Relaxed surfaces of SrZnSn2O6 (R3)

Miller indices refer to the conventional cell with roughly a = 5.4 Å, c = 15.2 Å. A slab's termination, or an adsorbate's site, needn't be the most stable one. Unless it was free, the lattice is the bulk crystal's, which may come from another functional.

A (0001) slab (18 O, 6 Sn, 3 Sr and 3 Zn atoms), relaxed in r2SCAN with the first 10 atoms held:
30
Lattice="5.4813 0 0 -2.7406 4.7469 0 0 0 29.1349" pbc="T T F"
Sr 0 3.165 12.632
O 1.502 0.362 13.28
O 4.416 1.12 13.28
O 2.303 3.265 13.28
Sn 2.741 1.582 14.307
Sn 0 0 14.681
O 3.589 0.071 15.581
O 1.008 1.604 15.581
O 3.625 3.072 15.581
Zn 0 3.165 16.503
Sr 0 0 7.738
O 2.238 0.041 8.348
O 4.326 1.918 8.348
O 1.657 2.788 8.348
Sn 0 3.165 9.421
Sn 2.741 1.582 9.622
O 0.876 1.645 10.641
O -1.754 3.166 10.641
O 0.878 4.683 10.641
Zn 0 0 11.49
Sr 2.741 1.582 17.505
O -0.484 1.647 18.323
O 1.556 3.504 18.323
O -1.072 4.343 18.323
Sn 0 0 19.443
Sn 0 3.165 19.63
O 0.866 1.545 20.609
O -1.835 3.224 20.609
O 0.969 4.724 20.609
Zn 2.741 1.582 20.89
